Relaxed surfaces of Li3Se2Ca2As2Al (P2/m)

Miller indices refer to the conventional cell with roughly a = 7.3 Å, b = 4.2 Å, c = 13.8 Å, beta = 90.2°. A slab's termination, or an adsorbate's site, needn't be the most stable one. Unless it was free, the lattice is the bulk crystal's, which may come from another functional.

A (001) slab (2 Al, 4 As, 4 Ca, 6 Li and 4 Se atoms), relaxed in r2SCAN+rVV10:
20
Lattice="4.1424 0 0 0 7.2834 0 0 0 27.149" pbc="T T F"
Li 0 1.191 7.626
Li 2.071 4.852 7.655
Se 2.071 2.42 8.361
Se 0 6.067 8.359
Ca 2.071 0.006 10.116
Ca 0 3.622 10.098
As 2.071 4.886 11.868
As 0 1.141 11.958
Li 2.071 2.436 12.694
Al 0 6.063 12.704
Al 0 1.21 14.445
Li 2.071 4.837 14.455
As 0 6.132 15.191
As 2.071 2.386 15.281
Ca 2.071 7.267 17.033
Ca 0 3.651 17.051
Se 0 1.206 18.79
Se 2.071 4.853 18.788
Li 2.071 2.421 19.494
Li 0 6.081 19.523

A (10-1) slab (4 Al, 8 As, 8 Ca, 12 Li and 8 Se atoms), relaxed in r2SCAN+rVV10:
40
Lattice="4.1424 0 0 0 15.63 0 0 0 26.5994" pbc="T T F"
Li 2.071 6.389 7.614
Li 0 14.268 7.704
Se 2.071 12.939 8.173
As 0 5.173 8.312
Ca 2.071 3.045 8.558
As 2.071 8.717 8.648
Ca 0 10.909 8.571
Se 0 0.979 8.7
Al 0 7.446 9.378
Li 2.071 15.272 9.411
Li 2.071 12.624 10.736
Al 0 4.789 10.758
As 2.071 3.494 11.428
Se 0 11.267 11.434
Ca 0 1.323 11.685
Ca 2.071 9.15 11.664
As 0 7.023 11.837
Se 2.071 14.896 11.978
Li 2.071 5.77 12.64
Li 0 13.554 12.639
Li 2.071 3.062 13.959
Li 0 10.908 13.961
Se 2.071 9.566 14.622
As 0 1.809 14.762
Ca 0 7.509 14.914
Ca 2.071 15.312 14.935
As 2.071 5.338 15.172
Se 0 13.196 15.165
Al 0 4.043 15.841
Li 2.071 11.838 15.863
Al 0 1.386 17.221
Li 2.071 9.19 17.189
Se 0 7.853 17.9
As 2.071 0.115 17.951
Ca 2.071 5.787 18.041
Ca 0 13.553 18.029
As 0 3.659 18.288
Se 2.071 11.523 18.426
Li 0 10.194 18.896
Li 2.071 2.443 18.985
